Relaxed structures: amorphous SiO2/HfO2 with an oxide layer of 75% Ac and 25% Cs

Each slab has the added oxide between SiO2 below and HfO2 above. Learned potentials melted, quenched and relaxed it. DFT then relaxed only its middle, for up to 12 steps.

A slab (Ac6Cs2Hf24O106Si24), relaxed in r2SCAN:
162
Lattice="10.5 0 0 0 10.5 0 0 0 30" pbc="T T F"
O 5.676 0.878 5.099
O 5.989 3.707 5.231
O 4.788 8.552 5.314
O 7.83 5.786 5.506
O 5.156 6.067 5.861
Si 5.198 10.013 5.918
Si 5.959 2.256 5.981
Si 6.423 5.077 6.007
O -0.001 6.681 5.954
O 2.629 6.923 5.993
Si 4.192 7.309 6.221
O 2.158 2.069 6.375
O 1.403 4.589 6.37
Si 8.938 6.659 6.361
O 8.448 8.192 6.354
O 8.978 0.225 6.589
O 7.445 2.252 6.604
O 3.774 10.405 6.587
Si 1.363 6.176 6.693
O 10.113 2.678 6.897
O 6.44 9.789 6.939
O 4.737 2.256 7.081
Si 1.163 3.161 7.057
Si 8.029 9.513 7.147
Si 3.377 1.341 7.171
Si 8.837 1.728 7.201
O 6.666 4.734 7.601
O 4.245 7.67 7.818
O 8.926 6.031 7.872
O 1.363 6.406 8.321
O 6.693 7.176 8.442
O 1.645 3.34 8.612
Si 7.486 5.762 8.555
O 2.813 1.052 8.668
O 8.643 1.626 8.809
O 8.263 9.516 8.757
Si 5.213 7.354 9.059
O 4.618 5.921 9.593
Si 8.106 0.366 9.661
Si 0.844 6.379 9.876
O 6.563 0.738 9.978
O 7.689 5 9.973
Si 1.629 3.643 10.208
O 0.504 4.866 10.34
O 5.317 8.204 10.427
O 10.155 7.36 10.452
O 2.216 6.901 10.636
Ac 2.659 10.484 10.608
O 2.969 4.403 10.837
Si 3.545 5.913 10.825
O 9.012 0.237 10.97
O 4.239 1.652 11.019
Si 5.787 1.555 11.143
O 1.366 2.37 11.137
O 7.585 7.545 11.27
Si 7.261 4.472 11.436
O 6.483 3.029 11.451
Si 9.11 7.495 11.728
Si 5.93 7.274 11.805
O 4.299 6.608 12.075
O 6.463 5.65 12.192
O 8.53 4.017 12.413
O 0.807 10.435 12.363
Si 9.686 10.385 12.397
O 6.173 0.656 12.501
O 9.362 8.81 12.67
O 9.544 6.352 12.835
O 3.759 9.925 12.776
O 5.934 8.414 13.014
Si 5.28 9.917 13.208
O 9.23 0.93 13.55
Si 9.414 4.882 13.535
Ac 1.252 2.016 13.566
Cs 2.035 7.747 13.729
O 0.343 4.219 13.912
Ac 7.203 2.421 14.233
O 5.605 10.326 14.745
O 8.583 4.814 14.915
O 5.033 2.977 15.179
Cs 7.911 7.734 15.176
O 2.795 1.373 15.48
Si 3.834 2.48 16.116
O 0.183 1.516 16.222
O 8.197 2.392 16.449
O 3.146 9.485 16.547
Hf 5.114 10.181 16.649
O 2.861 3.563 16.846
Ac 10.302 3.921 16.874
Hf 1.587 0.238 17.02
O 5.693 8.211 17.019
O 10.38 9.572 17.037
O 7.107 10.447 17.032
Hf 8.964 0.622 17.223
O 4.564 1.652 17.398
Ac 3.375 7.685 18.184
Ac 6.788 3.152 18.36
O 0.977 6.854 18.43
O 1.675 1.472 18.602
O 8.688 4.589 18.565
Hf 6.761 8.515 18.735
O 4.685 4.39 18.77
O 5.014 9.816 18.789
O 9.069 1.665 18.934
Hf 2.997 3.192 18.931
O 1.377 4.276 18.88
O 8.381 7.236 18.943
O 1.631 9.432 18.871
O 8.572 9.681 18.878
Hf 10.262 8.323 19.093
O 5.635 7.102 19.537
O 6.654 1.58 20.224
Hf 1.8 0.28 20.34
O 3.488 1.636 20.264
Hf 8.643 5.604 20.275
Hf 1.34 5.686 20.32
O 3.111 6.686 20.307
Hf 8.388 0.458 20.406
Hf 4.837 5.528 20.432
Hf 5.024 0.381 20.454
O 6.796 4.681 20.744
O 10.269 7.039 20.666
O 6.801 9.557 20.794
O 10.327 9.941 20.755
O 3.152 4.239 20.857
O 10.191 4.449 20.921
O 3.32 9.649 20.924
O 1.508 0.321 22.511
O 5.008 0.324 22.512
O 8.5 0.326 22.512
O 1.509 5.571 22.51
O 5.006 5.574 22.51
O 8.5 5.575 22.511
O 1.512 3.045 22.702
O 5.013 3.047 22.708
O 8.512 3.049 22.708
O 1.513 8.295 22.703
O 5.013 8.298 22.708
O 8.511 8.3 22.708
Hf 3.262 4.162 22.994
Hf 6.761 4.165 22.997
Hf 10.262 4.161 22.994
Hf 3.264 9.412 22.996
Hf 6.761 9.415 22.999
Hf 10.263 9.411 22.995
Hf 1.512 1.576 24.094
Hf 5.012 1.577 24.097
Hf 8.511 1.579 24.097
Hf 1.513 6.825 24.093
Hf 5.013 6.825 24.096
Hf 8.511 6.828 24.096
O 3.263 0.282 24.467
O 6.758 0.285 24.472
O 10.259 0.282 24.464
O 3.26 2.724 24.521
O 6.763 2.727 24.523
O 10.265 2.723 24.521
O 3.262 5.531 24.466
O 6.757 5.535 24.469
O 10.259 5.532 24.462
O 3.262 7.973 24.522
O 6.764 7.976 24.523
O 10.265 7.973 24.52

A slab (Ac6Cs2Hf24O106Si24), relaxed in r2SCAN:
162
Lattice="10.5 0 0 0 10.5 0 0 0 30" pbc="T T F"
O 8.543 4.627 5.239
O 1.223 1.496 5.271
O 0.797 4.043 5.263
O 10.306 6.548 5.261
O 5.775 4.204 5.5
O 3.434 2.932 5.555
O 0.224 9.252 5.599
Si 10.056 5 5.744
Si 1.808 2.898 5.879
Si 1.114 0.074 6.052
Si 7.151 4.893 6.063
O 6.842 6.506 6.095
O 2.092 7.518 6.091
Si 0.482 7.724 6.144
O 2.669 10.062 6.105
O 4.549 8.046 6.401
Si 4.738 3.371 6.457
Si 3.081 8.616 6.739
Si 5.918 7.465 7.032
O 5.706 2.26 7.228
O 0.391 0.531 7.42
O 10.038 4.964 7.375
O 1.788 3.089 7.517
O 7.397 4.171 7.51
O 6.677 8.809 7.514
O 8.363 1.619 7.605
O 4.088 4.281 7.654
O 0.072 7.45 7.719
Si 7.131 2.637 7.995
Si 9.507 0.617 8.227
O 5.611 6.534 8.325
O 2.691 8.867 8.305
O 8.942 9.605 8.332
Si 2.647 4.184 8.389
O 1.87 5.605 8.379
Si 0.286 5.98 8.399
Si 7.537 9.067 8.86
O 2.114 0.82 9.505
O 7.682 7.602 9.528
O 9.86 1.429 9.554
O 6.909 2.28 9.592
Si 2.667 9.753 9.694
Si 6.421 6.53 9.765
O 2.567 3.487 9.877
O 10.282 5.928 9.92
O 7.066 10.128 10.001
O 6.946 5.036 10.068
O 4.186 10.081 10.295
Si 2.136 2.051 10.561
Si 7.08 1.121 10.709
O 1.851 8.996 10.805
Si 9.649 2.199 10.944
O 9.001 3.651 11.02
O 5.711 7.177 11.032
O 0.722 2.17 11.444
Cs 3.198 6.187 11.405
Si 9.865 6.526 11.389
O 9.675 8.105 11.387
Si 7.639 4.538 11.496
O 8.477 1.203 11.602
Si 4.341 0.453 11.662
O 3.287 1.7 11.657
O 5.876 0.987 11.758
O 8.398 5.977 11.927
Ac 7.358 8.414 12.364
O 0.422 5.946 12.485
O 6.697 3.914 12.556
Ac 0.723 9.476 12.876
O 4.113 10.07 12.984
O 1.881 7.66 13.863
O 9.165 8.741 13.915
Si 1.128 6.205 13.959
O 2.256 5.124 14.318
Si 3.725 10.486 14.568
O 2.106 0.03 14.653
O 6.772 7.994 14.756
O 4.312 1.414 14.98
O 0.088 6.474 15.201
Ac 4.356 3.941 15.263
O 4.347 9.164 15.347
Hf 8.8 7.545 15.573
Cs 7.285 0.935 15.75
O 4.658 6.614 15.773
Si 5.487 7.999 15.768
O 8.181 5.922 16.357
O 9.766 2.322 16.494
Ac 2.401 7.281 16.506
Ac 1.29 1.336 16.732
O 2.525 3.617 16.89
O 9.244 8.914 16.902
O 5.7 3.425 17.149
O 6.019 8.517 17.206
O 1.874 9.354 17.361
Ac 9.195 4.271 17.673
O 0.853 5.727 18.514
Hf 2.251 4.218 18.746
O 3.958 5.449 18.699
O 7.341 0.016 18.785
O 0.292 0.251 18.845
O 3.73 8.061 18.815
Hf 9.143 9.358 18.797
O 4.026 0.045 18.917
Hf 5.467 4.028 18.963
O 7.221 5.01 18.98
Hf 5.606 9.151 19.039
O 0.9 2.824 19.122
Hf 2.107 9.325 19.322
O 7.925 7.944 19.409
O 0.214 8.264 19.472
O 3.612 2.985 19.586
O 5.931 2.415 20.127
O 8.939 2.47 20.051
Hf 7.473 1.201 20.417
Hf 4.122 1.304 20.431
Hf 0.159 1.484 20.38
Hf 7.326 6.367 20.41
Hf 0.569 6.54 20.406
Hf 3.902 6.664 20.383
O 5.645 7.725 20.454
O 2.163 0.369 20.803
O 2.174 5.234 20.819
O 9.247 5.656 20.84
O 2.231 7.821 20.782
O 5.536 5.242 20.911
O 5.705 10.46 20.906
O 9.163 10.473 20.882
O 0.413 1.23 22.538
O 3.919 1.227 22.533
O 7.425 1.227 22.533
O 0.423 6.482 22.547
O 3.929 6.482 22.538
O 7.423 6.48 22.542
O 0.42 3.956 22.736
O 3.923 3.953 22.724
O 7.423 3.952 22.733
O 0.418 9.202 22.739
O 3.919 9.201 22.732
O 7.423 9.199 22.734
Hf 2.174 5.072 23.023
Hf 5.673 5.071 23.021
Hf 9.171 5.072 23.029
Hf 2.169 10.319 23.021
Hf 5.672 10.315 23.016
Hf 9.169 10.319 23.022
Hf 0.419 2.484 24.123
Hf 3.921 2.484 24.115
Hf 7.42 2.479 24.119
Hf 0.42 7.735 24.132
Hf 3.922 7.733 24.125
Hf 7.421 7.732 24.129
O 2.169 1.192 24.489
O 5.672 1.188 24.485
O 9.167 1.189 24.496
O 2.174 3.632 24.545
O 5.668 3.63 24.545
O 2.179 6.44 24.497
O 5.672 6.437 24.498
O 9.17 6.439 24.504
O 5.67 8.881 24.549
O 9.169 3.631 24.553
O 2.17 8.883 24.553
O 9.169 8.883 24.557

A slab (Ac6Cs2Hf24O106Si24), relaxed in r2SCAN:
162
Lattice="10.5 0 0 0 10.5 0 0 0 30" pbc="T T F"
O 4.267 8.167 5.238
O 5.078 5.465 5.291
O 4.216 2.88 5.366
O 3.462 0.288 5.481
O 9.48 2.924 5.678
O 6.843 3.628 5.73
O 1.594 2.156 5.76
Si 5.203 6.975 5.917
O 1.657 8.867 5.877
Si 3.172 1.799 6.037
Si 5.261 3.991 5.991
O 6.788 7.422 6.019
Si 3.259 9.254 5.988
O 10.28 0.239 6.113
O 8.656 5.58 6.2
O 9.494 8.159 6.249
Si 0.085 1.847 6.309
Si 8.335 3.964 6.305
Si 0.212 9.227 6.6
Si 8.275 7.118 6.681
O 4.516 6.729 7.356
O 3.427 1.845 7.648
O 4.916 3.97 7.603
O 3.715 9.208 7.558
O 0.013 2.103 7.91
O 8.313 3.641 7.885
O 0.502 9.185 8.219
O 8.092 7.309 8.301
Si 3.869 7.798 8.356
Si 4.4 2.756 8.576
Si 9.313 2.744 8.779
O 2.362 7.375 8.784
O 5.733 1.923 8.972
O 8.42 1.537 9.33
Si 1.07 8.175 9.341
O 10.08 3.784 9.743
O 10.338 7.138 9.658
Si 8.767 7.51 9.769
O 4.617 7.979 9.807
Si 6.958 1.763 9.993
O 3.602 3.107 9.962
O 8.609 9.058 10.245
O 1.478 9.04 10.588
O 7.035 3.106 10.875
O 8.051 6.574 10.896
O 6.979 0.487 11.003
Si 0.199 3.901 11.204
Si 3.027 2.651 11.436
Si 4.351 7.732 11.413
Si 8.42 10.16 11.41
O 1.347 2.753 11.489
O 0.862 5.308 11.567
O 3.008 6.82 11.652
O 9.732 0.405 11.937
O 5.618 6.857 11.941
O 3.456 1.205 11.959
O 9.399 3.568 12.137
Si 7.124 6.372 12.217
Si 7.744 3.425 12.308
O 4.202 9.018 12.383
Si 1.728 6.318 12.497
O 3.544 3.722 12.554
Ac 1.718 9.881 12.627
O 7.1 4.835 12.685
O 7.706 9.502 12.716
O 0.827 7.479 13.166
Ac 5.62 0.452 13.405
O 7.557 2.237 13.356
O 7.708 7.098 13.544
O 2.25 5.555 13.845
Ac 10.147 1.97 14.031
Si 2.982 4.115 14.032
Si 7.868 8.63 14.099
O 9.682 4.991 14.552
O 1.973 3.096 14.74
O 9.349 8.704 14.71
O 6.632 9.207 14.921
O 1.102 0.286 14.954
O 4.265 4.463 14.98
Hf 10.268 6.891 15.024
O 5.169 2.012 15.323
Cs 4.451 7.356 15.278
Si 5.311 3.554 15.848
O 6.754 4.239 15.88
O 9.506 2.64 16.21
Hf 8.712 4.697 16.27
O 1.218 7.453 16.289
O 8.767 6.638 16.39
O 4.064 10.073 16.446
O 0.377 5.076 16.913
Ac 1.645 9.769 17.072
O 6.927 0.928 17.162
Ac 1.525 3.062 17.222
Hf 4.91 1.093 17.258
O 4.652 3.347 17.353
Hf 8.481 1.879 17.798
Cs 7.22 8.487 17.934
O 2.97 1.253 18.224
Hf 1.061 6.478 18.187
O 10.385 1.173 18.292
O 8.31 3.79 18.258
O 2.756 7.774 18.505
O 10.294 8.05 18.589
O 2.269 4.845 19.055
O 5.283 0.999 19.367
O 10.285 5.119 19.435
O 6.888 5.893 19.366
Ac 4.83 4.748 19.588
O 8.195 1.246 19.757
Hf 8.28 4.829 20.11
Hf 3.172 1.117 20.226
O 1.476 10.179 20.175
Hf 10.344 1.149 20.3
O 1.521 2.468 20.253
Hf 2.975 8.161 20.444
Hf 10.169 8.135 20.515
O 6.774 3.441 20.567
O 1.297 6.954 20.607
Hf 1.077 4.414 20.687
Hf 6.525 1.586 20.789
O 4.18 2.749 20.994
O 9.723 3.116 21.003
O 9.077 6.59 21.03
O 4.092 6.651 20.958
O 4.005 9.887 20.979
O 9.459 9.948 21.021
O 2.658 1.246 22.605
O 7.907 1.243 22.605
O 2.657 4.744 22.607
O 7.905 4.745 22.607
O 2.657 8.245 22.604
O 7.908 8.241 22.604
O 5.185 1.245 22.806
O 10.437 1.242 22.805
O 5.185 4.747 22.805
O 10.435 4.739 22.806
O 5.186 8.245 22.803
O 10.436 8.242 22.802
Hf 4.075 2.996 23.089
Hf 9.324 2.99 23.091
Hf 4.074 6.496 23.09
Hf 9.325 6.491 23.089
Hf 4.075 9.994 23.09
Hf 9.325 9.993 23.089
Hf 1.413 1.24 24.192
Hf 6.66 1.243 24.192
Hf 1.411 4.739 24.192
Hf 6.66 4.745 24.193
Hf 1.41 8.241 24.191
Hf 6.662 8.243 24.191
O 0.267 2.99 24.617
O 2.708 2.992 24.563
O 5.515 2.997 24.618
O 7.955 2.992 24.561
O 0.268 6.491 24.614
O 2.709 6.494 24.563
O 5.517 6.497 24.616
O 7.959 6.496 24.564
O 0.267 9.991 24.616
O 2.708 9.992 24.563
O 5.517 9.993 24.616
O 7.957 9.996 24.561

A slab (Ac6Cs2Hf24O106Si24), relaxed in r2SCAN:
162
Lattice="10.5 0 0 0 10.5 0 0 0 30" pbc="T T F"
O 6.141 0.869 5.215
O 4.824 8.987 5.336
O 6.362 3.542 5.441
O 5.346 5.989 5.393
O 8.602 1.873 5.502
O 3.577 0.885 5.835
Si 7.016 2.098 5.842
Si 4.957 0.007 5.943
O 0.947 1.643 5.976
O 10.083 3.88 5.965
O 9.335 6.486 6.026
Si 5.143 7.518 6.003
O 1.465 5.712 6.069
Si 9.977 2.309 6.311
Si 5.979 4.816 6.371
Si 10.425 5.354 6.521
O 6.708 7.78 6.483
O 1.809 9.721 6.627
Si 2.174 0.802 6.656
Si 7.979 6.825 6.901
O 3.753 7.246 6.866
O 7.331 5.355 7.09
Si 2.366 6.455 7.22
O 6.782 2.084 7.454
O 5.356 10.391 7.54
O 5.014 4.557 7.652
O 1.222 7.476 7.765
O 9.706 1.882 7.857
Si 1.21 9.049 7.975
O 10.347 5.186 8.136
O 8.545 7.534 8.221
Si 6.513 0.741 8.311
O 2.41 1.189 8.252
O 2.702 5.34 8.347
O 10.334 9.829 8.25
O 7.905 10.429 8.33
Si 9.359 0.531 8.691
Si 4.13 4.897 8.968
O 2.154 9.362 9.284
Si 2.431 0.422 9.693
Si 10.012 5.338 9.668
O 6.199 1.246 9.783
Si 8.658 7.171 9.783
O 8.373 5.513 9.89
O 4.997 5.942 9.872
O 3.695 3.72 10.024
O 10.264 6.906 10.16
O 9.261 0.823 10.306
O 0.167 4.086 10.395
O 1.204 1.074 10.505
O 3.66 0.522 10.71
O 7.84 8.17 10.707
Ac 7.358 2.554 11.287
Si 10.454 0.802 11.493
Si 5.368 5.785 11.471
Si 3.456 3.768 11.64
O 6.385 4.655 11.931
Si 0.361 3.726 11.965
O 5.778 7.246 12.029
O 10.164 2.285 12.235
O 1.947 3.662 12.208
O 3.947 5.244 12.156
Si 7.277 7.885 12.219
Si 3.849 0.936 12.301
O 4.337 2.557 12.276
O 10.472 10.212 12.599
Cs 2.309 8.01 12.721
O 5.081 0.053 12.815
O 10.035 4.803 12.784
O 8.238 6.774 12.864
O 7.23 9.196 13.102
O 2.571 0.767 13.197
O 7.289 1.379 13.245
Si 6.472 0.061 13.671
Si 9.248 5.86 13.766
O 10.332 6.779 14.458
Ac 5.497 4.51 14.781
O 8.287 5.016 14.763
Ac 0.817 0.867 14.895
O 4.26 6.722 14.862
O 6.291 10.386 15.243
O 9.846 2.453 15.935
O 3.925 3.265 15.888
Cs 7.153 7.77 15.874
O 9.702 9.938 15.95
O 6.927 3.086 16.135
O 2.368 8.84 16.32
Hf 8.657 3.851 16.499
Ac 0.118 7.812 16.551
Hf 3.733 7.07 16.663
Ac 7.87 0.685 16.905
O 5.409 5.887 17.103
O 2.144 1.282 17.195
O 2.096 6.099 17.165
O 9.215 5.62 17.386
Hf 3.831 2.699 17.694
Hf 2.654 10.005 17.948
O 4.14 8.42 18.206
O 8.499 2.738 18.372
O 4.299 0.808 18.457
O 2.422 3.7 18.637
O 0.749 9.814 18.744
O 5.448 3.558 18.771
O 7.413 7.09 18.812
O 0.424 7.132 18.903
Hf 5.847 5.511 19.017
O 7.978 9.904 19.015
Hf 1.913 5.568 19.091
Hf 9.149 5.939 19.34
Ac 0.539 2.199 19.442
O 3.91 6.003 19.358
O 0.173 4.666 19.735
O 7.607 4.766 20.002
O 2.775 9.544 20.128
Hf 7.506 2.779 20.189
Hf 4.089 7.926 20.234
Hf 7.335 8.57 20.223
Hf 0.715 8.531 20.303
O 5.476 9.473 20.433
Hf 4.226 0.641 20.452
O 2.154 7.109 20.747
O 9.284 7.576 20.732
O 2.494 1.612 20.777
O 5.877 1.735 20.811
O 9.12 1.857 20.835
O 5.826 6.954 20.767
O 7.554 8.415 22.449
O 0.553 3.165 22.456
O 4.046 3.167 22.454
O 7.554 3.164 22.453
O 0.551 8.414 22.451
O 4.046 8.417 22.451
O 0.555 0.638 22.646
O 4.054 0.642 22.645
O 7.555 0.64 22.647
O 0.557 5.887 22.647
O 4.054 5.891 22.646
O 7.556 5.889 22.641
Hf 2.304 1.759 22.939
Hf 5.806 1.757 22.937
Hf 9.306 1.756 22.939
Hf 2.304 7.008 22.937
Hf 5.806 7.006 22.932
Hf 9.307 7.006 22.934
Hf 0.555 4.421 24.04
Hf 4.054 4.424 24.037
Hf 7.556 4.423 24.034
Hf 0.554 9.67 24.036
Hf 4.054 9.673 24.035
Hf 7.555 9.669 24.034
O 2.304 3.131 24.411
O 5.804 3.132 24.405
O 9.305 3.129 24.409
O 2.302 8.381 24.407
O 5.805 8.38 24.4
O 9.304 8.378 24.403
O 2.306 0.323 24.465
O 5.805 0.321 24.464
O 9.306 0.319 24.465
O 2.307 5.574 24.467
O 5.808 5.572 24.461
O 9.304 5.572 24.463

A slab (Ac6Cs2Hf24O106Si24), relaxed in r2SCAN:
162
Lattice="10.5 0 0 0 10.5 0 0 0 30" pbc="T T F"
O 1.266 4.502 5.226
O 0.423 7.21 5.334
O 9.204 5.132 5.403
O 2.024 1.841 5.551
O 6.231 4.824 5.59
O 1.295 9.807 5.619
O 7.524 7.031 5.659
O 6.347 9.361 5.74
Si 0.225 5.643 5.79
O 9.134 9.117 5.774
O 3.734 3.728 5.935
Si 7.704 5.474 5.997
Si 2.143 3.384 6.055
Si 0.193 8.676 6.059
O 3.873 10.435 6.143
Si 7.675 8.526 6.221
Si 2.305 0.413 6.285
Si 4.957 4.532 6.619
Si 5.14 9.681 6.816
O 4.251 5.845 7.257
O 0.579 5.734 7.384
O 7.866 5.01 7.546
O 1.551 3.405 7.596
O 4.654 8.32 7.555
O 0.396 8.59 7.651
O 5.615 3.677 7.836
O 7.579 8.41 7.846
O 2.048 0.667 7.868
O 5.914 10.472 8.017
O 7.849 2.363 8.285
Si 4.088 7.032 8.345
Si 7.139 3.821 8.365
Si 1.022 4.642 8.508
O 2.556 7.418 8.695
Si 7.001 9.549 8.841
O 10.341 1.389 9.037
Si 1.189 8.236 8.999
O 8.265 10.456 9.228
Si 1.293 0.703 9.31
Si 8.744 1.473 9.338
O 10.185 4.642 9.469
O 2.184 4.909 9.625
O 4.861 6.606 9.686
O 1.314 9.632 9.812
O 7.047 4.258 9.897
O 0.171 7.316 9.859
O 6.437 8.869 10.157
Si 10.131 5.936 10.489
O 1.957 1.469 10.565
O 8.491 1.995 10.825
O 8.61 6.153 10.985
Si 7.442 5.026 11.218
Si 2.153 5.019 11.275
Si 4.808 6.547 11.311
O 0.692 5.646 11.691
O 3.374 5.955 11.741
O 6.105 5.687 11.827
Si 6.267 8.974 11.786
O 2.307 3.618 11.983
O 4.966 7.966 12.025
Si 2.227 2.019 12.096
O 5.605 10.403 12.075
Si 7.937 2.437 12.28
O 8.13 4.074 12.332
O 6.328 2.314 12.402
O 3.686 1.535 12.57
O 7.554 8.575 12.597
Cs 0.121 9.207 12.839
Si 5.25 1.193 12.97
O 1.001 1.618 13.087
O 8.844 1.646 13.337
Ac 8.203 6.633 14.108
Si 10.255 1.95 14.213
O 5.428 1.063 14.523
O 10.153 3.379 14.836
Cs 4.064 8.957 14.946
O 10.254 0.719 15.296
O 6.799 7.824 15.549
O 9.65 7.956 15.457
O 7.498 5.03 15.571
O 4.762 5.82 15.609
O 1.65 6.481 15.868
Ac 5.401 3.179 15.984
O 2.535 1.438 16.371
Ac 7.9 9.758 16.469
O 1.801 9.03 16.661
Hf 1.051 0.26 16.892
O 7.194 1.774 16.934
Hf 3.29 6.017 16.899
Hf 6.379 6.307 16.949
Hf 0.397 7.546 16.924
Ac 9.006 3.638 17.087
O 3.43 4.111 17.111
O 0.852 3.436 17.794
O 6.447 4.492 17.857
O 9.915 9.552 17.882
O 9.995 6.054 18.047
Hf 2.748 2.504 18.149
O 4.76 6.831 18.106
O 7.622 7.178 18.227
O 4.798 2.176 18.394
O 6.538 9.984 18.474
O 1.979 6.517 18.62
O 1.627 0.862 18.727
Hf 6.654 1.417 18.878
O 8.917 1.5 18.881
Hf 0.909 4.785 19.261
O 2.57 3.786 19.741
O 9.512 4.18 19.741
Hf 8.736 6.539 19.798
Ac 5.104 4.465 20.031
O 3.256 8.974 19.97
Hf 9.408 10.043 19.968
O 7.021 2.997 20.209
Ac 5.72 8.395 20.222
O 8.413 8.406 20.303
O 0.661 8.989 20.308
Hf 2.075 7.439 20.445
Hf 2.122 0.062 20.49
Hf 8.871 2.529 20.661
O 7.651 0.653 20.81
O 7.085 6.086 20.795
O 0.305 6.258 20.762
O 0.092 1.037 20.941
O 3.732 0.989 20.95
O 3.768 6.441 20.933
O 2.01 4.694 22.548
O 9.01 4.69 22.548
O 2.005 9.94 22.548
O 5.514 4.686 22.551
O 5.511 9.937 22.553
O 9.002 9.94 22.551
O 2.01 1.965 22.749
O 2.008 7.217 22.734
O 5.507 7.211 22.741
O 9.005 7.214 22.738
O 5.511 1.962 22.756
O 9.008 1.965 22.752
Hf 7.259 0.848 23.045
Hf 0.257 0.851 23.037
Hf 3.758 0.851 23.044
Hf 0.257 6.1 23.026
Hf 3.756 6.098 23.032
Hf 7.257 6.095 23.032
Hf 2.01 3.436 24.134
Hf 5.512 3.433 24.138
Hf 9.012 3.436 24.136
Hf 2.006 8.681 24.127
Hf 5.508 8.678 24.132
Hf 9.006 8.679 24.13
O 0.259 4.725 24.499
O 3.757 4.724 24.503
O 7.262 4.723 24.506
O 0.253 9.97 24.502
O 3.753 9.969 24.506
O 7.256 9.967 24.511
O 0.261 2.284 24.565
O 3.76 2.284 24.57
O 7.262 2.282 24.573
O 0.258 7.529 24.553
O 3.755 7.529 24.558
O 7.257 7.527 24.558

A slab (Ac6Cs2Hf24O106Si24), relaxed in r2SCAN:
162
Lattice="10.5 0 0 0 10.5 0 0 0 30" pbc="T T F"
O 4.432 2.27 5.143
O 1.666 3.479 5.26
O 6.175 0.134 5.428
O 9.395 3.806 5.487
O 7.003 2.709 5.56
O 8.606 9.774 5.811
Si 5.783 1.675 5.87
Si 3.135 2.977 5.876
O 7.207 5.324 6.103
O 6.801 7.912 6.085
O 0.163 8.031 6.134
Si 0.353 3.848 6.211
Si 7.929 3.869 6.213
Si 7.053 9.508 6.254
O 0.58 0.2 6.368
O 3.737 4.37 6.441
O 2.503 6.864 6.587
Si 10.016 9.482 6.551
O 0.433 5.36 6.828
O 2.725 1.775 6.881
Si 6.63 6.561 6.989
Si 0.928 6.899 7.04
Si 3.577 5.791 7.186
O 5.041 6.431 7.278
Si 1.262 1.297 7.371
O 0.365 2.667 7.358
O 5.627 1.62 7.504
O 8.175 3.65 7.8
O 6.676 9.743 7.827
O 9.646 9.429 8.119
O 7.392 6.573 8.434
Si 6.426 0.661 8.562
O 2.892 5.455 8.618
O 0.65 7.372 8.596
O 1.536 0.612 8.799
O 7.923 1.244 8.825
Si 8.294 2.775 9.169
Si 10.283 8.55 9.322
O 9.286 5.435 9.642
O 9.824 2.878 9.705
Si 8.157 6.585 9.847
O 5.59 0.522 9.879
Si 2.728 4.857 10.148
O 9.034 7.939 10.132
Si 1.788 0.052 10.272
O 3.266 3.315 10.358
Si 10.111 4.308 10.394
O 0.644 9.391 10.426
O 3.256 9.882 10.433
O 7.442 3.254 10.541
O 1.131 4.695 10.54
O 7.171 6.393 11.046
Si 4.656 10.489 11.081
O 1.724 1.301 11.301
O 3.251 5.855 11.255
Si 2.984 2.328 11.665
O 4.268 1.344 11.899
O 9.487 4.178 11.917
O 5.394 9.375 11.903
Ac 5.157 7.018 12.034
Si 7.973 3.496 12.078
O 8.188 2.127 12.94
O 2.697 3.128 12.996
O 7.114 4.505 13.068
Cs 8.411 9.087 13.123
Ac 1.005 4.61 13.645
O 6.106 7.534 14.102
O 10.496 2.448 14.309
Si 8.94 2.137 14.457
Si 7.784 4.903 14.55
O 9.195 5.643 14.511
Cs 5.362 2.066 15.086
O 4.136 5.948 15.111
O 8.63 0.779 15.246
O 8.141 3.415 15.193
Si 5.515 6.739 15.341
O 6.741 5.582 15.644
O 1.319 4.236 15.896
O 4.094 10.292 16.431
Ac 1.65 1.437 16.551
O 5.308 7.753 16.64
O 0.537 6.962 16.995
Ac 9.734 4.817 17.109
Si 5.213 9.423 17.116
O 6.82 9.759 17.087
O 0.115 10.016 17.08
Ac 2.845 5.39 17.208
Hf 8.661 0.395 17.302
O 7.312 1.935 17.479
O 10.123 2.227 17.53
O 3.408 2.983 17.565
Hf 0.312 8.376 18.345
Ac 7.051 7.593 18.746
O 8.88 9.153 18.691
O 4.921 9.094 18.763
O 0.993 4.26 18.878
O 2.095 9.306 18.931
O 9.082 6.333 19.013
O 4.778 6.387 19.105
O 5.243 1.148 19.217
O 1.847 6.757 19.24
O 1.78 1.518 19.275
Hf 7.033 2.289 19.339
O 8.809 1.068 19.368
Hf 3.713 2.478 19.448
O 8.538 3.699 19.51
Hf 10.432 2.545 19.605
O 5.589 3.675 19.671
Hf 3.43 7.909 19.669
O 3.262 4.11 20.545
O 0.133 9.192 20.56
Hf 1.541 5.277 20.673
Hf 5.035 5.255 20.742
Hf 8.923 5.296 20.744
O 6.999 9.172 20.679
Hf 8.865 10.111 20.737
Hf 1.78 10.454 20.693
Hf 5.325 10.359 20.763
O 6.97 6.072 21.025
O 0.007 3.932 21.124
O 3.556 9.259 21.101
O 0.031 1.163 21.216
O 6.943 1.244 21.21
O 3.53 1.264 21.199
O 3.443 6.542 21.277
O 10.48 6.492 21.283
O 1.737 0.037 22.868
O 5.239 0.041 22.868
O 8.745 0.036 22.869
O 1.736 5.286 22.869
O 5.235 5.289 22.867
O 8.745 5.288 22.869
O 1.737 2.565 23.064
O 5.233 2.568 23.061
O 8.734 2.565 23.066
O 1.733 7.815 23.068
O 5.233 7.816 23.064
O 8.731 7.814 23.067
Hf 3.484 1.453 23.351
Hf 6.983 1.455 23.353
Hf 10.485 1.452 23.352
Hf 3.482 6.704 23.353
Hf 6.981 6.703 23.355
Hf 10.482 6.702 23.355
Hf 1.736 4.038 24.453
Hf 5.234 4.039 24.452
Hf 8.737 4.038 24.453
Hf 1.734 9.289 24.454
Hf 5.234 9.29 24.453
Hf 8.734 9.288 24.453
O 3.484 0.084 24.824
O 6.986 0.083 24.823
O 10.486 0.082 24.826
O 3.484 5.334 24.826
O 6.985 5.332 24.823
O 10.487 5.333 24.828
O 3.486 2.893 24.878
O 6.982 2.893 24.877
O 10.486 2.892 24.875
O 3.485 8.144 24.879
O 6.98 8.142 24.881
O 10.482 8.142 24.878
